Relaxed structures from a DFT study of interstitial F at the 90° Shockley partial in Si (Fd-3m)

They can include metastable forms and reference structures, such as a clean host or a free molecule. Learned potentials proposed many of the starting structures, and made any amorphous part.

The defect in the dipole's cell (FSi576, charge -1), relaxed in r2SCAN:
577
Lattice="18.8602 -18.9094 0.0129 21.0645 18.9094 -0.0214 0 0 15.3992" pbc="T T T"
Si 19.641 -16.152 0.022
Si 21.828 -15.351 0.02
Si 15.066 -13.005 0.02
Si 21.735 -12.995 0.013
Si 17.287 -12.207 0.019
Si 23.919 -12.167 0.009
Si 10.546 -9.875 0.018
Si 17.257 -9.841 0.012
Si 23.89 -9.827 0.003
Si 19.482 -9.055 0.009
Si 19.513 -6.694 0.007
Si 28.318 -5.952 0.011
Si 8.256 -5.888 0.01
Si 15.065 -5.899 0.003
Si 21.74 -5.904 0.001
Si 28.347 -3.616 0.006
Si 34.766 -3.586 0.018
Si 15.163 -3.532 0.001
Si 21.843 -3.544 -0.002
Si 3.678 -2.76 0.021
Si 17.436 -2.757 -0.001
Si 17.732 -0.407 0.006
Si 36.67 -0.401 0.017
Si 1.097 0.397 0.032
Si 20.255 2.748 -0.001
Si 33.998 2.705 0.028
Si 7.34 2.789 0.001
Si 13.743 2.896 0.013
Si 29.32 3.432 0.026
Si 22.506 3.541 -0.003
Si 36.212 3.54 0.017
Si 15.951 3.608 0.002
Si 29.356 5.825 0.01
Si 16.013 5.944 0.004
Si 22.614 5.901 -0.003
Si 31.609 6.631 0.005
Si 18.222 6.716 -0.002
Si 24.86 6.674 0
Si 24.889 9.041 0
Si 18.241 9.063 0.002
Si 13.844 9.834 0.019
Si 27.125 9.824 0.011
Si 20.451 9.851 -0.004
Si 20.416 12.206 -0.003
Si 27.099 12.2 0.001
Si 16 12.98 -0.002
Si 22.626 12.994 -0.005
Si 22.533 15.352 -0.003
Si 18.079 16.146 0.009
Si 30.546 -2.887 0.107
Si 3.358 -0.399 0.081
Si 7.632 0.426 0.071
Si 13.816 12.168 0.05
Si 13.345 0.614 0.26
Si 31.07 -0.661 0.536
Si 11.134 0.617 1.254
Si 11.716 -3.428 1.804
Si 33.237 -0.488 1.812
Si 27.554 -0.437 1.849
Si 10.577 2.868 1.758
Si 18.527 -15.346 1.948
Si 18.424 -12.989 1.94
Si 25.023 -12.961 1.92
Si 13.895 -12.262 1.944
Si 20.629 -12.199 1.936
Si 13.89 -9.869 1.931
Si 20.594 -9.844 1.931
Si 27.183 -9.82 1.901
Si 16.129 -9.065 1.939
Si 29.4 -9.093 1.919
Si 9.428 -9.048 1.942
Si 22.8 -9.045 1.93
Si 29.394 -6.774 1.923
Si 16.162 -6.689 1.939
Si 22.825 -6.696 1.926
Si 9.431 -6.643 1.93
Si 18.408 -5.909 1.933
Si 25.038 -5.916 1.916
Si 11.683 -5.827 1.868
Si 25.124 -3.566 1.916
Si 18.512 -3.544 1.934
Si 20.762 -2.752 1.922
Si 27.334 -2.793 1.934
Si 14.052 -2.702 1.905
Si 21.038 -0.4 1.904
Si 23.309 0.386 1.85
Si 37.742 0.406 1.929
Si 23.616 2.736 1.909
Si 4.076 2.759 1.935
Si 16.964 2.757 1.931
Si 19.189 3.548 1.926
Si 25.911 3.481 1.904
Si 6.226 3.606 1.905
Si 12.71 3.732 1.917
Si 32.721 5.781 1.93
Si 19.293 5.905 1.923
Si 25.986 5.86 1.913
Si 12.733 6.04 1.926
Si 14.947 6.745 1.929
Si 21.518 6.697 1.922
Si 8.34 6.767 1.858
Si 28.263 9.022 1.934
Si 14.949 9.073 1.938
Si 21.551 9.058 1.923
Si 23.777 9.844 1.922
Si 17.147 9.861 1.925
Si 17.107 12.206 1.924
Si 23.751 12.21 1.924
Si 19.304 12.992 1.922
Si 25.975 13.006 1.926
Si 19.209 15.342 1.92
Si 21.396 16.143 1.919
Si 21.103 18.505 1.924
Si 16.328 -16.146 1.953
Si 31.582 -5.994 2.01
Si 4.831 -3.537 1.951
Si 33.693 -2.804 1.954
Si 7.055 -2.708 1.957
Si 14.525 -0.374 2.005
Si 4.484 0.412 2.004
Si 16.742 0.402 1.954
Si 30.359 2.62 1.996
Si 32.727 3.365 1.955
Si 28.249 6.622 1.952
Si 31.545 -3.669 2.059
Si 6.795 -0.341 2.107
Si 29.75 0.301 2.226
F 32.175 0.392 2.852
Si 11.231 -0.343 3.461
Si 34.518 0.327 3.733
Si 9.468 3.684 3.693
Si 26.085 -9.07 3.833
Si 12.772 -9.037 3.847
Si 26.086 -6.743 3.841
Si 12.788 -6.636 3.824
Si 28.299 -6.036 3.842
Si 21.739 -5.905 3.85
Si 28.314 -3.729 3.847
Si 21.84 -3.55 3.844
Si 24.064 -2.762 3.837
Si 10.655 -2.65 3.752
Si 24.276 -0.407 3.816
Si 26.491 0.359 3.76
Si 20.267 2.749 3.847
Si 34.04 2.672 3.844
Si 13.683 2.783 3.823
Si 22.519 3.538 3.835
Si 36.228 3.544 3.849
Si 22.625 5.903 3.84
Si 9.45 6.009 3.76
Si 18.204 6.694 3.846
Si 24.873 6.679 3.835
Si 11.641 6.777 3.847
Si 18.231 9.046 3.845
Si 24.907 9.056 3.841
Si 20.441 9.84 3.848
Si 20.408 12.196 3.848
Si 27.142 12.248 3.846
Si 22.616 12.985 3.847
Si 22.517 15.342 3.846
Si 19.649 -16.147 3.875
Si 21.834 -15.344 3.873
Si 15.078 -13.005 3.863
Si 21.734 -12.993 3.862
Si 17.296 -12.207 3.864
Si 23.925 -12.195 3.855
Si 10.544 -9.88 3.863
Si 23.887 -9.852 3.851
Si 17.264 -9.845 3.859
Si 19.487 -9.058 3.856
Si 19.517 -6.699 3.853
Si 15.049 -5.873 3.861
Si 8.319 -5.808 3.863
Si 34.805 -3.579 3.868
Si 15.122 -3.495 3.866
Si 8.307 -3.392 3.854
Si 3.654 -2.768 3.867
Si 17.415 -2.744 3.861
Si 3.341 -0.406 3.875
Si 17.716 -0.394 3.915
Si 36.74 -0.411 3.869
Si 1.111 0.403 3.858
Si 13.428 0.425 3.897
Si 19.986 0.397 3.862
Si 26.982 2.685 3.864
Si 7.295 2.892 3.856
Si 15.899 3.556 3.851
Si 29.355 5.805 3.905
Si 15.99 5.909 3.852
Si 31.607 6.625 3.855
Si 11.637 9.098 3.851
Si 13.854 9.829 3.869
Si 27.147 9.856 3.851
Si 13.839 12.154 3.896
Si 16.016 12.984 3.857
Si 18.121 16.139 3.853
Si 30.445 -2.86 4.001
Si 29.323 3.402 3.954
Si 7.705 0.602 4.124
Si 29.879 -0.604 4.475
Si 9.908 0.607 5.124
Si 27.69 -0.62 5.502
Si 10.445 2.852 5.626
Si 11.705 -3.437 5.737
Si 33.494 -0.402 5.697
Si 8.356 6.75 5.71
Si 16.317 -16.153 5.801
Si 18.519 -15.353 5.803
Si 18.418 -12.995 5.793
Si 25.023 -12.944 5.794
Si 13.941 -12.21 5.785
Si 20.625 -12.206 5.789
Si 20.586 -9.851 5.784
Si 13.912 -9.835 5.771
Si 27.193 -9.826 5.753
Si 9.426 -9.053 5.788
Si 22.793 -9.06 5.776
Si 29.398 -9.059 5.785
Si 16.147 -9.05 5.781
Si 9.429 -6.651 5.785
Si 16.175 -6.683 5.776
Si 22.812 -6.714 5.775
Si 29.397 -6.735 5.789
Si 31.601 -5.985 5.828
Si 18.419 -5.907 5.777
Si 25.021 -5.944 5.767
Si 11.676 -5.835 5.762
Si 4.816 -3.554 5.783
Si 25.079 -3.61 5.767
Si 18.524 -3.548 5.774
Si 27.286 -2.899 5.754
Si 20.772 -2.752 5.771
Si 33.712 -2.772 5.784
Si 7.025 -2.711 5.772
Si 14.012 -2.696 5.814
Si 21.049 -0.401 5.783
Si 4.322 0.406 5.829
Si 16.583 0.408 5.839
Si 23.284 0.402 5.76
Si 37.793 0.408 5.782
Si 4.08 2.771 5.786
Si 16.951 2.75 5.778
Si 23.594 2.751 5.771
Si 19.185 3.542 5.769
Si 25.87 3.521 5.766
Si 32.879 3.494 5.777
Si 6.236 3.629 5.801
Si 12.657 3.586 5.75
Si 12.702 5.931 5.756
Si 19.291 5.902 5.77
Si 25.97 5.888 5.77
Si 32.788 5.868 5.774
Si 14.913 6.701 5.777
Si 21.52 6.688 5.767
Si 28.228 6.656 5.797
Si 14.933 9.041 5.79
Si 21.551 9.049 5.77
Si 28.255 9.042 5.781
Si 17.139 9.827 5.771
Si 23.777 9.832 5.768
Si 17.114 12.17 5.767
Si 23.746 12.197 5.768
Si 19.306 12.983 5.777
Si 25.968 12.991 5.77
Si 19.219 15.337 5.777
Si 21.408 16.144 5.779
Si 21.166 18.513 5.79
Si 31.582 -3.66 5.869
Si 6.529 -0.375 5.884
Si 14.261 -0.334 5.942
Si 30.65 2.665 5.859
Si 31.267 0.357 6.1
Si 9.813 -0.374 7.309
Si 26.757 0.327 7.508
Si 10.404 -2.683 7.595
Si 24.438 -0.41 7.623
Si 34.522 0.361 7.632
Si 27.024 2.687 7.649
Si 9.463 3.676 7.585
Si 9.441 5.999 7.637
Si 19.65 -16.149 7.73
Si 21.835 -15.347 7.725
Si 15.071 -13 7.717
Si 21.741 -12.99 7.714
Si 17.292 -12.204 7.718
Si 23.924 -12.16 7.71
Si 10.546 -9.872 7.714
Si 17.259 -9.839 7.712
Si 23.898 -9.819 7.704
Si 12.781 -9.056 7.697
Si 19.484 -9.053 7.709
Si 26.105 -9.037 7.679
Si 12.809 -6.671 7.674
Si 19.514 -6.693 7.707
Si 26.125 -6.697 7.69
Si 8.255 -5.887 7.709
Si 15.064 -5.898 7.703
Si 21.741 -5.902 7.701
Si 28.337 -5.929 7.71
Si 28.383 -3.584 7.711
Si 34.803 -3.627 7.685
Si 8.181 -3.513 7.699
Si 15.162 -3.532 7.7
Si 21.843 -3.543 7.7
Si 3.681 -2.76 7.726
Si 17.434 -2.756 7.699
Si 24.077 -2.754 7.688
Si 17.73 -0.406 7.707
Si 36.737 -0.41 7.691
Si 19.966 0.4 7.687
Si 34.02 2.698 7.719
Si 7.34 2.789 7.701
Si 20.253 2.75 7.699
Si 13.742 2.895 7.711
Si 29.34 3.421 7.716
Si 22.505 3.543 7.696
Si 36.228 3.544 7.712
Si 15.951 3.607 7.7
Si 29.361 5.819 7.708
Si 16.013 5.943 7.702
Si 22.613 5.902 7.697
Si 31.61 6.635 7.694
Si 11.644 6.742 7.676
Si 18.222 6.716 7.697
Si 24.859 6.675 7.698
Si 24.888 9.042 7.699
Si 11.641 9.065 7.681
Si 18.242 9.063 7.7
Si 13.846 9.831 7.715
Si 20.453 9.848 7.697
Si 27.125 9.824 7.709
Si 13.822 12.164 7.743
Si 20.419 12.202 7.701
Si 27.099 12.2 7.7
Si 16.017 12.948 7.688
Si 22.629 12.991 7.698
Si 22.537 15.349 7.702
Si 18.104 16.133 7.697
Si 30.598 -2.85 7.83
Si 3.375 -0.398 7.801
Si 1.125 0.401 7.767
Si 7.63 0.426 7.774
Si 13.345 0.613 7.958
Si 31.148 -0.602 8.306
Si 11.133 0.616 8.953
Si 33.332 -0.603 9.38
Si 11.715 -3.427 9.504
Si 27.595 -0.428 9.549
Si 23.308 0.389 9.549
Si 10.577 2.867 9.457
Si 18.421 -12.991 9.641
Si 25.024 -12.96 9.621
Si 13.894 -12.26 9.639
Si 20.628 -12.2 9.637
Si 13.888 -9.868 9.63
Si 20.594 -9.843 9.63
Si 27.184 -9.82 9.6
Si 16.128 -9.066 9.638
Si 29.402 -9.096 9.617
Si 9.428 -9.047 9.64
Si 22.802 -9.043 9.629
Si 29.396 -6.776 9.62
Si 16.161 -6.689 9.638
Si 22.829 -6.693 9.625
Si 9.431 -6.642 9.629
Si 18.407 -5.909 9.633
Si 25.044 -5.91 9.615
Si 11.682 -5.827 9.568
Si 25.133 -3.558 9.613
Si 18.509 -3.544 9.634
Si 33.742 -2.893 9.631
Si 20.759 -2.752 9.621
Si 27.35 -2.786 9.636
Si 14.052 -2.702 9.605
Si 21.036 -0.399 9.603
Si 37.713 0.399 9.644
Si 23.617 2.738 9.607
Si 4.079 2.759 9.64
Si 16.962 2.758 9.63
Si 32.733 3.379 9.63
Si 25.913 3.485 9.599
Si 6.229 3.607 9.607
Si 19.188 3.55 9.626
Si 12.711 3.731 9.617
Si 32.717 5.794 9.62
Si 19.292 5.907 9.624
Si 25.986 5.862 9.611
Si 12.733 6.038 9.624
Si 28.249 6.623 9.647
Si 14.948 6.741 9.627
Si 21.518 6.698 9.623
Si 8.341 6.767 9.558
Si 28.263 9.023 9.631
Si 14.95 9.068 9.636
Si 21.55 9.057 9.626
Si 23.777 9.844 9.623
Si 17.148 9.854 9.626
Si 17.11 12.197 9.628
Si 23.751 12.208 9.627
Si 19.304 12.99 9.626
Si 25.976 13.005 9.627
Si 19.205 15.34 9.624
Si 21.393 16.141 9.623
Si 21.086 18.501 9.642
Si 16.324 -16.15 9.652
Si 18.525 -15.348 9.651
Si 31.589 -6.011 9.706
Si 4.831 -3.538 9.654
Si 7.056 -2.709 9.659
Si 14.524 -0.373 9.705
Si 4.493 0.413 9.719
Si 16.74 0.403 9.654
Si 30.378 2.643 9.71
Si 31.568 -3.687 9.765
Si 6.802 -0.341 9.814
Si 29.797 0.334 9.957
Si 11.232 -0.343 11.16
Si 34.243 0.331 11.404
Si 9.47 3.683 11.393
Si 26.084 -9.072 11.532
Si 12.772 -9.037 11.546
Si 26.086 -6.745 11.539
Si 12.787 -6.636 11.523
Si 28.3 -6.043 11.54
Si 21.738 -5.907 11.547
Si 28.32 -3.737 11.542
Si 21.839 -3.551 11.54
Si 24.063 -2.761 11.532
Si 10.656 -2.65 11.452
Si 24.285 -0.406 11.507
Si 36.558 -0.416 11.51
Si 26.505 0.364 11.451
Si 20.266 2.749 11.546
Si 33.98 2.697 11.535
Si 13.683 2.784 11.523
Si 22.519 3.539 11.533
Si 36.205 3.525 11.544
Si 22.625 5.903 11.54
Si 9.449 6.007 11.46
Si 18.203 6.696 11.549
Si 24.873 6.68 11.535
Si 11.641 6.773 11.546
Si 24.907 9.056 11.541
Si 27.147 9.855 11.549
Si 27.143 12.247 11.545
Si 22.613 12.985 11.549
Si 18.097 16.146 11.548
Si 19.644 -16.15 11.578
Si 21.83 -15.346 11.573
Si 15.06 -13.017 11.562
Si 21.731 -12.995 11.562
Si 17.283 -12.218 11.563
Si 23.923 -12.197 11.555
Si 10.543 -9.877 11.561
Si 17.257 -9.853 11.558
Si 23.886 -9.854 11.55
Si 19.482 -9.063 11.555
Si 19.515 -6.703 11.551
Si 15.048 -5.872 11.561
Si 8.32 -5.809 11.564
Si 34.801 -3.602 11.59
Si 15.121 -3.495 11.566
Si 8.309 -3.394 11.555
Si 3.649 -2.769 11.57
Si 17.413 -2.743 11.56
Si 3.331 -0.408 11.58
Si 17.714 -0.393 11.614
Si 1.095 0.399 11.568
Si 13.428 0.426 11.597
Si 19.984 0.397 11.561
Si 26.979 2.693 11.561
Si 7.298 2.891 11.557
Si 15.899 3.557 11.552
Si 29.351 5.816 11.603
Si 15.989 5.91 11.553
Si 31.604 6.628 11.553
Si 18.229 9.048 11.551
Si 11.635 9.092 11.55
Si 13.854 9.816 11.568
Si 20.439 9.842 11.551
Si 13.836 12.136 11.596
Si 20.404 12.198 11.554
Si 16.011 12.964 11.563
Si 22.51 15.341 11.55
Si 30.456 -2.877 11.695
Si 29.318 3.418 11.659
Si 7.713 0.602 11.826
Si 29.891 -0.622 12.153
Si 9.912 0.608 12.826
Si 27.689 -0.623 13.192
Si 10.448 2.853 13.326
Si 11.706 -3.437 13.437
Si 27.283 -2.904 13.445
Si 33.391 -0.416 13.439
Si 37.665 0.387 13.45
Si 8.354 6.746 13.409
Si 16.289 -16.161 13.5
Si 18.499 -15.363 13.499
Si 18.407 -13.003 13.492
Si 25.021 -12.947 13.493
Si 13.934 -12.215 13.487
Si 20.616 -12.213 13.488
Si 20.581 -9.856 13.483
Si 13.909 -9.838 13.471
Si 27.19 -9.831 13.452
Si 9.427 -9.055 13.489
Si 16.144 -9.053 13.48
Si 22.789 -9.064 13.474
Si 29.395 -9.067 13.485
Si 9.431 -6.653 13.485
Si 16.175 -6.685 13.475
Si 22.809 -6.717 13.473
Si 29.388 -6.746 13.49
Si 31.594 -6.008 13.525
Si 18.418 -5.908 13.476
Si 25.018 -5.947 13.464
Si 11.677 -5.836 13.462
Si 4.816 -3.555 13.482
Si 25.075 -3.611 13.46
Si 18.524 -3.549 13.472
Si 20.773 -2.753 13.469
Si 33.682 -2.779 13.492
Si 7.026 -2.713 13.471
Si 14.013 -2.696 13.515
Si 21.051 -0.402 13.477
Si 4.326 0.406 13.523
Si 16.583 0.408 13.539
Si 23.286 0.401 13.453
Si 4.08 2.77 13.484
Si 16.951 2.751 13.478
Si 23.592 2.75 13.468
Si 19.185 3.541 13.469
Si 25.867 3.523 13.466
Si 32.847 3.498 13.491
Si 6.236 3.628 13.499
Si 12.659 3.587 13.451
Si 12.702 5.932 13.457
Si 19.291 5.901 13.471
Si 25.969 5.889 13.47
Si 32.776 5.871 13.475
Si 14.913 6.701 13.479
Si 21.52 6.688 13.467
Si 28.225 6.662 13.499
Si 14.932 9.041 13.494
Si 21.551 9.049 13.47
Si 28.254 9.046 13.481
Si 17.136 9.832 13.478
Si 23.778 9.831 13.469
Si 17.104 12.177 13.484
Si 23.746 12.197 13.468
Si 19.294 12.995 13.477
Si 25.969 12.989 13.469
Si 19.196 15.353 13.484
Si 21.39 16.146 13.477
Si 21.083 18.509 13.464
Si 31.564 -3.69 13.569
Si 6.532 -0.377 13.581
Si 14.261 -0.334 13.643
Si 30.619 2.671 13.568
Si 31.179 0.353 13.809
Si 9.815 -0.374 15.009
Si 26.748 0.325 15.202
Si 10.405 -2.684 15.295
Si 24.434 -0.412 15.316
Si 27.014 2.685 15.349
Si 9.464 3.676 15.285
Si 9.44 5.999 15.337
Si 12.781 -9.058 15.398
Si 26.096 -9.048 15.378
Si 12.81 -6.672 15.373
Si 26.11 -6.713 15.39
Si 8.182 -3.514 15.398
Si 24.077 -2.756 15.386
Si 19.97 0.398 15.385
Si 34.435 0.361 15.381
Si 11.644 6.743 15.377
Si 11.64 9.066 15.383
